Relaxed surfaces of NaS2Hf3C3Ta (R3m)

Miller indices refer to the conventional cell with roughly a = 3.3 Å, c = 45.2 Å. A slab's termination, or an adsorbate's site, needn't be the most stable one. Unless it was free, the lattice is the bulk crystal's, which may come from another functional.

A (0001) slab (6 C, 6 Hf, 2 Na, 4 S and 2 Ta atoms), relaxed in r2SCAN with the first 14 atoms held:
20
Lattice="3.3619 0 0 0 5.823 0 0 0 29.7878" pbc="T T F"
Hf 1.681 0.97 11.14
Hf 0 3.882 11.14
C 0 0 12.32
C 1.681 2.911 12.32
Ta 0 1.941 13.605
Ta 1.681 4.852 13.605
C 1.681 0.97 14.814
C 0 3.882 14.814
Hf 0 0 16.063
Hf 1.681 2.911 16.063
C 0 1.941 17.497
C 1.681 4.852 17.497
Hf 1.681 0.97 18.653
Hf 0 3.882 18.653
Na 0 0.019 7.744
S 0 1.969 9.483
S 1.681 4.827 9.473
S 1.681 2.94 20.329
S 0 5.793 20.319
Na 0 1.921 22.031

A (0001) slab with O added as an adsorbate (12 C, 12 Hf, 4 Na, 1 O, 8 S and 4 Ta atoms), relaxed in r2SCAN with the first 34 atoms held:
41
Lattice="3.3619 5.823 0 -3.3619 5.823 0 0 0 29.7878" pbc="T T F"
Na 0 0.019 6.494
Na 0 5.842 6.494
S 0 1.969 8.233
S -1.681 4.827 8.223
S 1.681 4.827 8.223
S 0 7.792 8.233
Hf 0 3.882 9.89
Hf -1.681 6.793 9.89
Hf 1.681 6.793 9.89
Hf 0 9.705 9.89
C 0 0 11.07
C -1.681 2.911 11.07
C 1.681 2.911 11.07
C 0 5.823 11.07
Ta 0 1.941 12.355
Ta -1.681 4.852 12.355
Ta 1.681 4.852 12.355
Ta 0 7.764 12.355
C 0 3.882 13.564
C -1.681 6.793 13.564
C 1.681 6.793 13.564
C 0 9.705 13.564
Hf 0 0 14.813
Hf -1.681 2.911 14.813
Hf 1.681 2.911 14.813
Hf 0 5.823 14.813
C 0 1.941 16.247
C -1.681 4.852 16.247
C 1.681 4.852 16.247
C 0 7.764 16.247
Hf 0 3.882 17.403
Hf -1.681 6.793 17.403
Hf 1.681 6.793 17.403
Hf 0 9.705 17.403
S 1.681 2.962 19.044
S -1.681 2.927 19.097
S 0 5.784 19.069
S 0 11.607 19.069
O 1.681 3.027 20.653
Na -0.074 1.799 20.859
Na 0.074 7.622 20.859
